Relaxed structures from a DFT study of interstitial H in a stack of amorphous SiO2 between TaN(001) electrodes with 4.0 more O per nm²

They can include metastable forms and reference structures, such as a clean host or a free molecule. Learned potentials proposed many of the starting structures, and made any amorphous part.

A periodic cell (HN65O104Si47Ta65), relaxed in r2SCAN:
282
Lattice="11.2093 0 0 0 11.2093 0 0.1542 0.5646 28.8184" pbc="T T T"
Ta 10.763 2.908 0.031
Ta 9.909 7.313 0.036
N 0.893 7.592 0.042
N 0.02 0.728 0.061
N 8.615 2.359 0.054
N 1.716 3.247 0.064
N 6.022 4.187 0.072
N 10.286 5.067 0.141
N 3.365 5.952 0.092
N 7.706 6.822 0.101
Ta 7.191 8.941 0.106
Ta 9.112 0.218 0.234
Ta 2.241 1.051 0.203
N 8.182 4.708 1.631
Ta 5.191 8.59 2.03
Ta 4.17 1.692 2.142
N 6.422 2.02 2.108
N 4.035 3.904 2.101
N 1.134 5.294 2.085
N 5.518 6.373 2.123
Ta 9.567 9.49 2.137
Ta 2.618 10.258 2.063
N 10.828 2.866 2.184
Ta 1.894 3.251 2.238
Ta 3.241 5.946 2.233
N 9.915 7.269 2.206
N 3.04 8.102 2.189
Ta 6.787 10.929 2.198
N 8.846 0.448 2.29
Ta 11.06 0.617 2.264
Ta 8.566 2.646 2.289
Ta 6.195 4.244 2.296
Ta 10.192 5.023 2.301
Ta 7.756 6.668 2.32
Ta 0.959 7.497 2.266
N 7.442 8.834 2.251
N 0.546 9.719 2.291
N 4.682 10.76 2.304
N 1.994 1.108 2.371
N 4.445 1.54 4.321
Ta 6.515 2.217 4.286
Ta 10.622 2.97 4.272
Ta 3.78 3.661 4.272
Ta 1.316 5.585 4.269
Ta 5.718 6.333 4.283
Ta 9.825 7.042 4.321
N 5.044 8.414 4.253
N 2.587 10.219 4.335
N 6.938 11.224 4.34
Ta 9.163 0.219 4.445
N 0.073 0.92 4.423
Ta 8.182 4.644 4.41
N 3.545 5.854 4.425
N 0.693 7.736 4.428
N 9.41 9.236 4.367
N 8.611 2.413 4.539
N 1.577 3.404 4.467
Ta 7.193 8.991 4.467
Ta 0.344 9.9 4.535
Ta 4.783 10.578 4.524
Ta 2.234 1.264 4.598
N 5.942 4.245 4.569
N 7.747 6.829 4.619
Ta 2.91 7.982 4.554
N 10.382 5.028 4.686
N 8.896 0.438 6.545
Ta 4.13 1.643 6.48
N 6.332 1.962 6.497
Ta 5.287 8.632 6.492
Ta 6.79 10.977 6.519
Ta 11.099 0.605 6.582
Ta 1.825 3.249 6.647
N 3.859 3.85 6.56
N 8.182 4.617 6.582
Ta 3.302 6.047 6.6
N 9.98 7.21 6.637
Ta 1.01 7.55 6.581
Ta 9.472 9.484 6.59
Ta 2.424 10.298 6.55
N 1.261 5.394 6.69
N 5.573 6.4 6.664
N 3.128 8.241 6.676
N 7.45 8.804 6.665
N 4.586 10.734 6.716
N 2.012 1.152 6.849
Ta 8.473 2.549 6.786
N 10.764 2.83 6.765
Ta 5.963 4.198 6.803
N 0.388 9.627 6.779
Ta 10.393 4.996 6.938
Ta 7.823 6.679 6.863
N 4.403 1.673 8.677
Ta 6.575 2.264 8.656
N 5.144 8.493 8.673
N 2.534 10.243 8.738
N 6.859 11.178 8.688
Ta 9.001 11.378 8.743
N 11.074 0.698 8.83
N 1.773 3.292 8.825
Ta 4.059 3.96 8.833
Ta 8.292 4.672 8.804
N 3.383 5.958 8.777
Ta 9.836 7.15 8.786
N 0.852 7.57 8.775
Ta 2.911 8.069 8.798
N 9.448 9.267 8.774
Ta 4.897 10.554 8.796
N 8.703 2.471 8.936
Ta 7.263 8.964 8.883
Ta 1.858 1.042 8.957
Ta 10.752 3.006 9.05
Ta 5.63 6.351 8.969
Ta 0.403 9.774 8.96
N 6.216 4.314 9.071
Ta 1.173 5.368 9.088
N 7.715 6.827 9.09
N 10.292 5.106 9.294
H 4.061 1.701 9.637
O 8.73 11.319 10.625
O 3.161 8.321 10.672
O 4.648 10.857 10.697
O 2.499 1.111 10.761
O 4.228 3.615 10.768
O 5.201 6.668 10.844
O 7.053 9.022 10.764
O 0.2 9.49 10.845
O 11.026 2.465 10.997
O 1.472 5.483 11.028
O 9.51 7.67 11.452
Si 3.671 0.471 11.694
O 6.749 3.136 11.727
O 9.153 3.883 11.747
Si 4.188 7.614 11.704
Si 5.127 3.114 12.002
Si 10.478 8.932 12.035
O 7.543 5.726 12.179
Si 8.552 11.214 12.201
Si 10.069 2.637 12.276
Si 6.605 9.188 12.31
O 4.566 1.637 12.389
Si 2.012 5.667 12.547
O 5.066 8.726 12.527
Si 7.775 4.152 12.553
Si 8.472 6.981 12.605
O 9.019 1.448 12.71
O 3.197 6.784 12.673
O 9.593 10.084 12.706
O 7.067 10.714 12.696
O 2.927 10.735 12.773
O 2.69 4.375 13.244
O 7.513 8.144 13.161
O 5.202 4.121 13.263
O 0.104 8.339 13.274
O 0.824 5.928 13.608
O 10.552 3.01 13.806
O 9.472 6.492 13.765
O 8.115 3.908 14.138
Si 10.973 6.992 14.122
Si 3.959 4.448 14.238
Si 2.501 10.727 14.307
O 1.02 11.376 14.733
Si 9.38 3.188 14.945
O 4.449 5.739 15.094
O 2.114 9.334 15.141
O 3.671 11.453 15.176
O 3.731 3.234 15.27
O 8.734 1.848 15.629
O 10.966 7.21 15.712
O 6.145 2.221 15.79
Si 1.024 10.284 15.991
O 10.048 3.973 16.222
Si 4.795 2.844 16.418
Si 7.429 1.584 16.539
O 10.844 9.65 16.507
Si 4.826 5.739 16.686
O 7.115 11.211 16.748
O 8.597 7.972 16.765
Si 10.226 8.142 16.811
Si 3.528 11.469 16.807
O 6.063 6.771 16.967
O 1.976 11.013 17.14
O 5.245 4.227 17.15
O 4.031 1.731 17.315
O 3.393 6.01 17.401
O 4.579 10.418 17.436
Si 10.801 3.664 17.64
O 1.026 4.477 17.677
Si 7.251 7.66 17.672
O 10.946 2.021 17.806
Si 6.13 10.554 17.879
O 7.548 2.259 18.037
O 6.639 9.064 18.151
O 10.722 7.701 18.261
Si 2.293 5.297 18.356
O 9.913 4.155 18.922
O 1.956 1.865 18.997
O 7.732 6.906 19.012
Si 0.473 1.269 19.06
O 1.726 6.551 19.194
O 6.21 11.536 19.169
O 3.12 4.225 19.262
O 0.501 10.877 19.345
Si 7.159 1.618 19.482
Si 0.33 7.256 19.576
Si 2.746 2.834 19.995
O 8.525 1.09 20.179
O 11.019 1.8 20.432
O 3.985 1.897 20.411
Si 9.81 4.836 20.398
O 10.696 6.165 20.371
O 6.374 2.63 20.515
O 0.572 8.535 20.5
Si 7.861 6.789 20.615
O 8.291 5.244 20.823
Si 0.458 10.104 20.795
O 7.691 10.072 21.107
O 1.794 3.253 21.253
O 6.61 7.545 21.424
O 8.934 7.802 21.377
Si 8.796 11.236 21.369
Si 5.165 2.054 21.489
O 10.254 10.544 21.468
Si 0.281 2.784 21.598
O 10.399 3.957 21.613
O 1.708 10.379 21.819
Si 7.684 8.703 21.956
O 5.958 0.864 22.267
O 8.513 0.743 22.808
O 4.276 2.648 22.754
O 0.258 1.981 22.978
Si 2.268 10.26 23.349
Si 7.069 1.061 23.449
O 7.677 9.222 23.48
O 3.494 11.345 23.508
O 2.816 8.815 23.886
Si 3.713 1.696 23.983
O 7.081 2.556 24.091
O 0.976 10.524 24.276
Si 0.736 2.252 24.485
O 6.624 11.301 24.645
O 2.297 1.952 24.687
O 0.769 3.846 24.724
O 8.593 7.542 24.92
Si 8.39 9.137 24.939
O 5.741 4.609 25.025
O 3.96 6.656 24.976
O 5.118 9.087 24.998
O 9.677 10.108 25.044
Si 3.724 8.268 25.126
O 4.751 2.061 25.167
O 10.482 5.774 25.175
Si 6.055 3.029 25.269
O 11.012 1.283 25.412
Si 11.091 10.847 25.4
Si 5.964 10.27 25.686
Si 0.287 4.778 25.925
Si 4.829 5.632 25.902
Si 9.371 6.618 25.949
O 7.373 9.525 26.224
O 3.123 8.544 26.635
O 8.422 5.549 26.709
O 6.665 2.771 26.761
O 1.285 5.7 26.83
O 5.127 11.036 26.8
O 3.996 4.619 26.875
O 5.697 6.624 26.865
O 0.375 10.378 26.852
O 10.83 3.705 26.958
O 10.059 7.664 26.966
Ta 8.273 4.926 28.498
Ta 3.197 8.71 28.549
N 5.303 8.963 28.577
N 2.682 10.736 28.638
N 4.48 2.109 28.718
Ta 6.542 2.589 28.674
Ta 1.402 6.001 28.735
N 9.486 9.926 28.726
Ta 3.966 4.283 28.783
Ta 5.816 6.939 28.752
Ta 0.467 10.285 28.778
Ta 4.907 11.09 28.756
N 7.054 11.709 28.809

A periodic cell (HN65O104Si47Ta65), relaxed in r2SCAN:
282
Lattice="11.2093 0 0 0 11.2093 0 0.1542 0.5646 28.8184" pbc="T T T"
N 4.26 1.593 0.03
Ta 10.839 2.978 0.029
N 1.727 3.213 0.014
N 0.868 7.579 0.03
N 9.478 9.311 0.03
Ta 2.096 0.966 0.128
N 8.644 2.387 0.051
N 5.978 4.193 0.07
N 10.32 5.061 0.136
N 3.401 5.978 0.096
N 7.735 6.804 0.088
Ta 9.897 7.165 0.06
Ta 7.21 8.964 0.106
Ta 9.128 0.239 0.217
N 8.217 4.682 1.566
Ta 5.245 8.599 1.998
Ta 2.562 10.164 1.972
N 6.463 2.003 2.057
N 4.061 3.903 2.098
N 1.13 5.325 2.074
Ta 11.097 0.598 2.168
N 2.079 1.118 2.219
Ta 1.875 3.321 2.238
Ta 3.282 5.912 2.248
N 5.564 6.373 2.153
N 9.922 7.275 2.204
N 3.05 8.059 2.165
Ta 9.52 9.532 2.163
N 4.664 10.765 2.196
Ta 6.849 10.939 2.166
N 8.898 0.484 2.299
Ta 4.252 1.721 2.263
Ta 8.565 2.675 2.301
N 10.796 2.86 2.262
Ta 6.239 4.241 2.276
Ta 10.183 5.011 2.321
Ta 7.793 6.626 2.317
Ta 0.938 7.486 2.26
N 7.457 8.794 2.283
N 0.468 9.663 2.288
Ta 6.323 2.094 4.243
N 5.002 8.47 4.195
N 0.096 0.884 4.315
Ta 3.879 3.625 4.283
Ta 1.364 5.571 4.284
Ta 9.875 7.035 4.289
N 2.586 10.203 4.262
N 6.97 11.139 4.303
N 8.465 2.349 4.43
N 1.626 3.398 4.44
Ta 8.197 4.594 4.402
N 3.58 5.807 4.41
Ta 5.668 6.453 4.407
N 0.705 7.716 4.445
N 9.414 9.233 4.393
Ta 4.834 10.55 4.408
Ta 9.178 0.246 4.479
Ta 2.216 1.243 4.46
N 4.318 1.454 4.546
Ta 10.616 2.936 4.473
N 5.99 4.25 4.512
Ta 2.905 7.958 4.534
Ta 7.198 8.886 4.476
Ta 0.359 9.877 4.54
N 10.426 5.035 4.636
N 7.79 6.76 4.622
Ta 11.171 0.563 6.546
N 6.518 1.916 6.465
N 3.862 3.84 6.506
Ta 5.312 8.525 6.478
Ta 2.435 10.237 6.519
Ta 6.779 10.921 6.468
N 8.917 0.359 6.59
Ta 8.75 2.535 6.58
Ta 1.871 3.235 6.631
N 8.093 4.579 6.618
Ta 3.323 6.017 6.583
Ta 1.039 7.52 6.606
Ta 9.506 9.442 6.583
N 4.614 10.618 6.577
N 2.094 1.108 6.65
Ta 4.306 1.596 6.744
N 10.921 2.766 6.716
Ta 5.928 4.051 6.744
N 1.257 5.378 6.688
N 5.595 6.296 6.694
N 9.985 7.166 6.67
N 3.156 8.196 6.656
N 7.459 8.828 6.683
N 0.404 9.597 6.796
Ta 10.336 4.917 6.883
Ta 7.808 6.697 6.891
Ta 6.43 2.082 8.599
N 5.182 8.53 8.615
N 6.842 11.044 8.601
Ta 9.051 0.199 8.728
N 11.237 0.664 8.716
N 8.63 2.396 8.743
N 3.427 5.901 8.719
N 2.539 10.224 8.696
Ta 8.363 4.59 8.797
Ta 9.798 7.173 8.8
N 0.882 7.535 8.766
Ta 2.993 8.045 8.785
N 9.464 9.282 8.783
Ta 4.725 10.828 8.841
Ta 2.381 1.216 8.92
N 1.765 3.331 8.874
Ta 3.948 3.702 8.861
N 6.154 4.223 8.929
Ta 7.284 8.778 8.883
Ta 10.817 2.931 8.959
Ta 5.691 6.33 8.958
Ta 0.407 9.806 8.962
N 10.407 5.105 9.207
Ta 1.254 5.39 9.173
N 7.768 6.655 9.191
N 4.55 1.698 9.485
H 4.689 1.718 10.491
O 8.655 11.393 10.572
O 3.178 8.255 10.665
O 2.364 1.005 10.838
O 5.239 6.653 10.814
O 7.063 8.976 10.764
O 0.217 9.502 10.842
O 4.566 10.739 10.805
O 10.912 2.472 10.923
O 4.135 3.856 10.859
O 1.497 5.479 11.07
O 9.519 7.701 11.478
Si 3.589 0.438 11.747
O 9.042 3.928 11.664
Si 4.226 7.578 11.696
O 6.629 3.235 11.762
Si 10.467 8.988 12.034
Si 5.002 3.217 12.054
Si 9.972 2.686 12.205
O 7.505 5.804 12.243
Si 8.488 11.266 12.156
Si 6.598 9.196 12.295
O 4.447 1.701 12.387
Si 7.701 4.214 12.549
O 5.087 8.671 12.546
Si 2.03 5.681 12.603
Si 8.471 7.035 12.644
O 9.57 10.17 12.63
O 7.016 10.744 12.645
O 8.915 1.512 12.662
O 3.26 6.735 12.68
O 2.913 10.708 12.875
O 7.551 8.229 13.197
O 11.262 8.447 13.323
O 5.121 4.133 13.376
O 2.606 4.383 13.367
O 0.829 6.047 13.604
O 10.49 3.055 13.728
O 9.477 6.534 13.794
O 8.092 3.953 14.12
Si 10.963 7.078 14.148
Si 3.887 4.466 14.349
Si 2.479 10.747 14.397
O 0.999 11.403 14.816
Si 9.354 3.217 14.912
O 4.389 5.771 15.172
O 2.09 9.36 15.241
O 3.648 11.491 15.251
O 3.661 3.269 15.4
O 8.698 1.88 15.599
O 10.966 7.269 15.74
O 6.113 2.273 15.818
Si 1.002 10.319 16.077
O 10.057 3.971 16.194
Si 7.407 1.615 16.533
Si 4.778 2.877 16.496
O 10.816 9.692 16.584
O 7.079 11.244 16.741
Si 4.807 5.771 16.752
O 8.585 7.992 16.781
Si 10.209 8.173 16.85
Si 3.517 11.497 16.881
O 6.046 6.806 16.998
O 5.242 4.262 17.218
O 1.962 11.054 17.217
O 4.053 1.744 17.401
O 3.385 6.042 17.482
O 4.561 10.424 17.486
Si 10.789 3.673 17.63
O 1.013 4.493 17.69
Si 7.242 7.688 17.693
O 10.937 2.031 17.803
Si 6.12 10.579 17.892
O 7.558 2.277 18.034
O 6.647 9.098 18.171
O 10.694 7.709 18.294
Si 2.268 5.309 18.399
O 9.891 4.169 18.909
O 1.937 1.876 19.018
O 7.721 6.926 19.028
Si 0.456 1.275 19.061
O 1.694 6.557 19.237
O 6.212 11.563 19.178
O 3.088 4.233 19.305
O 0.473 10.883 19.352
Si 7.161 1.644 19.481
Si 0.299 7.263 19.61
Si 2.724 2.835 20.025
O 8.519 1.111 20.188
O 10.995 1.806 20.428
O 3.973 1.901 20.42
Si 9.781 4.835 20.394
O 10.665 6.164 20.391
O 6.366 2.661 20.502
O 0.544 8.541 20.532
Si 7.848 6.799 20.629
O 8.264 5.248 20.825
Si 0.444 10.116 20.804
O 7.689 10.087 21.113
O 1.772 3.235 21.29
O 6.602 7.562 21.44
O 8.927 7.81 21.387
Si 8.792 11.254 21.375
Si 5.166 2.076 21.48
O 10.248 10.561 21.485
Si 0.248 2.779 21.605
O 10.366 3.952 21.607
O 1.713 10.396 21.802
Si 7.682 8.719 21.963
O 5.965 0.89 22.255
O 4.283 2.675 22.747
O 8.514 0.764 22.813
O 0.201 1.973 22.984
Si 2.279 10.271 23.33
Si 7.068 1.079 23.444
O 7.689 9.241 23.485
O 3.503 11.358 23.485
O 2.829 8.828 23.866
Si 3.707 1.711 23.96
O 7.074 2.568 24.098
O 0.984 10.537 24.252
Si 0.716 2.247 24.477
O 2.283 1.959 24.647
O 6.62 11.307 24.626
O 0.747 3.84 24.711
O 8.585 7.547 24.917
Si 8.403 9.143 24.942
O 5.739 4.617 25.029
O 3.967 6.666 24.964
O 5.114 9.095 25.019
Si 3.716 8.275 25.121
O 9.7 10.098 25.053
O 4.73 2.073 25.157
O 10.489 5.794 25.154
Si 6.036 3.035 25.266
O 11.024 1.274 25.429
Si 11.116 10.838 25.399
Si 5.977 10.28 25.677
Si 0.277 4.784 25.906
Si 4.832 5.649 25.901
Si 9.364 6.613 25.936
O 7.387 9.544 26.223
O 3.085 8.532 26.617
O 8.414 5.526 26.668
O 6.619 2.757 26.765
O 1.301 5.697 26.797
O 0.425 10.349 26.831
O 5.161 11.074 26.784
O 3.994 4.643 26.876
O 5.705 6.644 26.858
O 10.808 3.737 26.953
O 10.042 7.645 26.975
Ta 8.165 4.902 28.448
Ta 3.091 8.704 28.538
N 2.777 10.789 28.455
N 5.257 8.975 28.574
Ta 6.586 2.569 28.678
Ta 1.456 5.971 28.694
Ta 5.836 6.993 28.738
Ta 4.886 11.086 28.722
N 11.348 1.33 28.758
Ta 3.913 4.313 28.782
Ta 0.656 10.347 28.752
N 7.068 11.693 28.773

A periodic cell (N65O104Si47Ta65), relaxed in r2SCAN:
281
Lattice="11.2093 0 0 0 11.2093 0 0.1542 0.5646 28.8184" pbc="T T T"
Ta 10.783 2.918 0.03
Ta 9.913 7.313 0.047
N 0.894 7.6 0.034
N 6.893 11.15 -0.003
N 0.023 0.744 0.057
N 8.613 2.373 0.075
N 1.71 3.247 0.057
N 6.014 4.189 0.076
N 3.363 5.96 0.1
N 7.705 6.827 0.107
Ta 7.193 8.949 0.105
Ta 9.117 0.237 0.24
Ta 2.23 1.039 0.204
N 10.28 5.07 0.154
N 8.171 4.72 1.635
Ta 5.19 8.595 2.024
N 6.423 2.014 2.121
N 4.03 3.913 2.099
N 1.124 5.292 2.094
N 5.516 6.374 2.123
Ta 9.56 9.494 2.143
Ta 2.61 10.264 2.073
Ta 4.17 1.701 2.156
N 10.804 2.863 2.222
Ta 1.89 3.259 2.236
Ta 3.237 5.951 2.241
N 9.911 7.271 2.208
N 3.039 8.109 2.2
Ta 6.794 10.923 2.199
N 8.842 0.457 2.294
Ta 11.053 0.614 2.261
Ta 8.552 2.671 2.3
Ta 6.184 4.239 2.3
Ta 10.178 5.018 2.32
Ta 7.746 6.677 2.324
Ta 0.957 7.495 2.263
N 7.441 8.834 2.261
N 0.542 9.714 2.297
N 4.686 10.767 2.299
N 1.99 1.118 2.355
N 4.425 1.518 4.341
Ta 6.462 2.204 4.299
Ta 3.806 3.668 4.265
Ta 1.325 5.583 4.277
Ta 5.722 6.345 4.285
Ta 9.845 7.038 4.318
N 5.041 8.409 4.254
N 2.581 10.244 4.343
N 6.928 11.194 4.348
Ta 9.157 0.2 4.439
N 0.084 0.892 4.4
Ta 10.609 2.947 4.368
N 1.596 3.409 4.441
Ta 8.174 4.639 4.405
N 3.554 5.857 4.442
N 0.696 7.728 4.432
N 9.414 9.223 4.379
N 8.559 2.369 4.485
Ta 7.2 8.953 4.481
Ta 0.342 9.894 4.539
Ta 4.786 10.549 4.524
Ta 2.249 1.29 4.587
N 5.953 4.249 4.586
N 7.767 6.806 4.64
Ta 2.907 7.989 4.557
N 10.386 5.022 4.667
N 8.905 0.429 6.545
Ta 4.157 1.681 6.533
N 6.415 1.958 6.544
Ta 5.31 8.633 6.502
Ta 6.802 10.949 6.533
Ta 11.12 0.56 6.57
Ta 1.822 3.21 6.629
N 3.853 3.864 6.577
N 8.141 4.609 6.567
Ta 3.286 6.016 6.624
N 10.001 7.193 6.65
Ta 1.022 7.559 6.589
Ta 9.461 9.466 6.606
Ta 2.444 10.124 6.561
N 2.036 1.029 6.734
Ta 8.633 2.586 6.695
N 10.829 2.78 6.701
N 1.249 5.386 6.678
N 5.594 6.377 6.699
N 3.193 8.139 6.706
N 7.455 8.779 6.681
N 4.588 10.736 6.681
Ta 5.951 4.179 6.826
N 0.369 9.612 6.789
Ta 10.362 4.958 6.914
Ta 7.86 6.655 6.882
Ta 6.409 2.24 8.649
N 4.284 1.649 8.693
N 5.163 8.52 8.679
N 2.538 10.237 8.743
N 6.817 11.162 8.684
Ta 8.976 11.366 8.739
N 11.168 0.683 8.761
N 8.626 2.412 8.829
N 1.792 3.307 8.848
Ta 8.255 4.617 8.79
N 3.396 5.909 8.753
Ta 9.817 7.16 8.801
N 0.853 7.536 8.776
Ta 2.9 8.095 8.833
N 9.47 9.265 8.799
Ta 4.803 10.609 8.806
Ta 2.119 1.198 8.894
Ta 4.072 3.829 8.921
Ta 7.281 8.963 8.892
Ta 10.789 2.959 9.007
Ta 5.631 6.346 8.976
Ta 0.434 9.786 8.965
N 6.179 4.315 9.098
Ta 1.168 5.335 9.102
N 7.702 6.807 9.102
N 10.267 5.096 9.255
O 8.728 11.342 10.617
O 3.151 8.305 10.7
O 4.617 10.837 10.712
O 2.423 1.085 10.775
O 5.2 6.67 10.845
O 7.053 9.027 10.77
O 0.209 9.503 10.846
O 4.173 3.709 10.857
O 10.971 2.467 10.962
O 1.468 5.455 11.038
O 9.506 7.687 11.456
Si 3.635 0.491 11.676
O 6.706 3.176 11.746
O 9.111 3.9 11.723
Si 4.192 7.601 11.722
Si 5.091 3.138 12.048
Si 10.477 8.953 12.032
Si 10.032 2.655 12.249
O 7.524 5.756 12.201
Si 8.537 11.231 12.194
Si 6.599 9.199 12.314
O 4.535 1.651 12.372
O 5.068 8.716 12.54
Si 7.751 4.178 12.558
Si 2.009 5.652 12.558
Si 8.468 7.003 12.614
O 8.981 1.472 12.7
O 3.209 6.754 12.681
O 9.587 10.109 12.693
O 7.053 10.73 12.687
O 2.93 10.749 12.784
O 7.521 8.174 13.174
O 5.18 4.104 13.338
O 2.664 4.369 13.295
O 0.094 8.364 13.279
O 0.815 5.949 13.599
O 10.532 3.026 13.776
O 9.469 6.51 13.77
O 8.11 3.93 14.138
Si 10.971 7.013 14.121
Si 3.929 4.452 14.293
Si 2.504 10.75 14.313
O 1.023 11.4 14.744
Si 9.376 3.199 14.933
O 4.428 5.749 15.135
O 2.113 9.354 15.143
O 3.67 11.473 15.191
O 3.693 3.25 15.338
O 8.722 1.863 15.62
O 10.972 7.226 15.711
O 6.131 2.241 15.803
Si 1.024 10.301 15.994
O 10.061 3.971 16.211
Si 7.421 1.596 16.537
Si 4.787 2.853 16.455
O 10.839 9.669 16.501
Si 4.825 5.747 16.722
O 7.104 11.223 16.74
O 8.606 7.974 16.773
Si 10.233 8.158 16.811
Si 3.528 11.472 16.822
O 6.069 6.773 16.99
O 5.246 4.234 17.186
O 1.975 11.02 17.152
O 4.042 1.724 17.35
O 3.397 6.021 17.447
O 4.577 10.411 17.439
Si 10.8 3.664 17.637
O 1.026 4.479 17.691
Si 7.261 7.668 17.684
O 10.945 2.022 17.808
Si 6.129 10.559 17.876
O 7.551 2.261 18.038
O 6.649 9.075 18.151
O 10.751 7.727 18.255
Si 2.29 5.294 18.383
O 9.9 4.154 18.912
O 1.951 1.859 19.008
O 7.748 6.927 19.029
Si 0.466 1.268 19.064
O 1.718 6.538 19.233
O 6.21 11.538 19.168
O 3.116 4.215 19.281
O 0.49 10.876 19.352
Si 7.159 1.619 19.482
Si 0.325 7.264 19.583
Si 2.743 2.822 20.009
O 8.521 1.09 20.186
O 10.655 6.182 20.35
O 11.009 1.803 20.435
O 3.982 1.883 20.421
Si 9.794 4.839 20.386
O 6.37 2.63 20.514
O 0.566 8.536 20.517
Si 7.86 6.793 20.632
O 8.276 5.241 20.825
Si 0.452 10.107 20.803
O 7.69 10.071 21.118
O 1.793 3.238 21.27
O 6.604 7.551 21.433
O 8.929 7.798 21.413
Si 8.793 11.237 21.378
Si 5.167 2.052 21.491
O 10.251 10.548 21.479
Si 0.271 2.788 21.6
O 10.402 3.973 21.6
O 1.705 10.387 21.823
Si 7.677 8.706 21.974
O 5.96 0.866 22.273
O 8.512 0.747 22.816
O 4.282 2.655 22.755
O 0.225 1.998 22.988
Si 2.266 10.266 23.352
Si 7.068 1.066 23.457
O 7.668 9.232 23.495
O 3.495 11.349 23.51
O 2.815 8.821 23.888
Si 3.711 1.702 23.98
O 7.078 2.56 24.1
O 0.974 10.53 24.28
Si 0.726 2.262 24.488
O 2.289 1.961 24.668
O 0.766 3.853 24.739
O 6.622 11.309 24.656
O 8.585 7.551 24.93
O 5.737 4.61 25.033
O 3.961 6.661 24.976
O 5.117 9.093 25.004
Si 8.386 9.146 24.952
Si 3.723 8.272 25.126
O 9.676 10.114 25.057
O 4.742 2.066 25.17
O 10.475 5.782 25.178
Si 6.049 3.03 25.277
O 11.014 1.289 25.423
Si 11.092 10.853 25.408
Si 5.96 10.276 25.693
Si 0.28 4.79 25.933
Si 4.826 5.636 25.906
Si 9.364 6.624 25.956
O 7.369 9.536 26.238
O 3.121 8.546 26.636
O 8.418 5.552 26.713
O 6.655 2.771 26.771
O 1.275 5.711 26.84
O 5.119 11.044 26.803
O 3.987 4.63 26.88
O 5.696 6.627 26.868
O 0.381 10.384 26.858
O 10.813 3.718 26.966
O 10.054 7.667 26.975
Ta 8.266 4.93 28.502
Ta 3.19 8.708 28.547
N 5.304 8.963 28.575
N 2.684 10.732 28.643
N 4.465 2.112 28.733
Ta 6.527 2.588 28.684
Ta 1.394 6.013 28.749
N 9.491 9.937 28.737
Ta 3.952 4.297 28.787
Ta 5.818 6.942 28.755
Ta 0.472 10.286 28.785
Ta 4.899 11.087 28.757
